Relaxed point defects in Sr5La5CuNi4O20 (P1)

Each is one defect in a periodic cell, named by the atoms that it adds and removes. Nearby atoms may have rearranged, and its site needn't be the most stable one. Unless it was free, the lattice is the bulk crystal's, which may come from another functional.

One interstitial F atom (Cu2FLa10Ni8O40Sr10, net moment 3 μB), relaxed in r2SCAN+U with the lattice free:
71
Lattice="-3.4677 -0.4312 7.9363 -5.6634 8.5554 -0.0174 -13.5281 -0.0153 -0.0471" pbc="T T T"
Sr -6.725 0.021 -0.014
O -10.151 2.982 0.619
O -3.379 3.01 0.613
O -14.596 4.466 0.633
O -7.854 4.459 0.681
O -5.298 5.901 0.658
O -11.984 5.751 1.017
La -9.896 0.356 1.291
La -3.14 0.418 1.335
O -14.583 1.871 1.41
Cu -13.945 6.117 1.427
Cu -7.234 6.14 1.433
O -7.831 1.882 1.453
Sr -12.411 3.31 1.562
Sr -5.661 3.342 1.558
O -15.999 6.411 2.109
O -12.117 0.575 2.244
O -9.209 6.388 2.225
O -13.48 7.843 2.232
O -5.359 0.633 2.296
O -6.728 7.842 2.253
La -15.569 3.711 2.881
La -8.809 3.737 2.912
Ni -13.988 0.912 2.992
Ni -7.218 0.932 3.03
O -13.589 5.186 3.114
O -6.738 5.187 3.057
La -18.165 6.682 3.12
La -11.404 6.639 3.222
O -15.828 1.273 3.731
O -9.047 1.264 3.775
O -13.379 2.546 3.775
O -6.7 2.602 3.834
O -17.793 4.092 3.761
O -11.021 4.126 3.849
Sr -7.806 7.045 4.493
Sr -14.585 7.123 4.474
Ni -12.927 4.216 4.614
Ni -6.128 4.259 4.616
O -13.634 -0.017 4.653
O -6.747 0.009 4.672
Sr -11.321 1.447 4.739
Sr -4.557 1.454 4.753
O -16.982 7.464 5.119
O -14.782 4.111 5.262
O -7.97 4.412 5.399
O -19.189 5.931 5.395
O -10.079 7.306 5.393
O -12.503 5.947 5.476
La -14.504 1.83 6.047
La -7.707 1.867 6.101
Ni -18.593 7.597 6.134
O -12.419 3.304 6.246
O -5.622 3.308 6.244
Ni -11.81 7.633 6.222
Sr -16.983 4.763 6.265
Sr -10.25 4.784 6.349
F -15.201 6.287 6.59
O -12.403 0.676 6.98
O -5.523 0.713 6.993
O -16.684 2.126 6.988
O -9.935 2.134 6.997
O -20.337 7.789 7.044
O -13.468 8.127 7.121
La -20.112 5.199 7.625
Ni -18.511 2.364 7.742
La -13.417 5.192 7.689
O -17.995 6.665 7.711
Ni -11.783 2.359 7.775
O -11.343 6.685 7.794
Sr -9.12 8.102 7.918
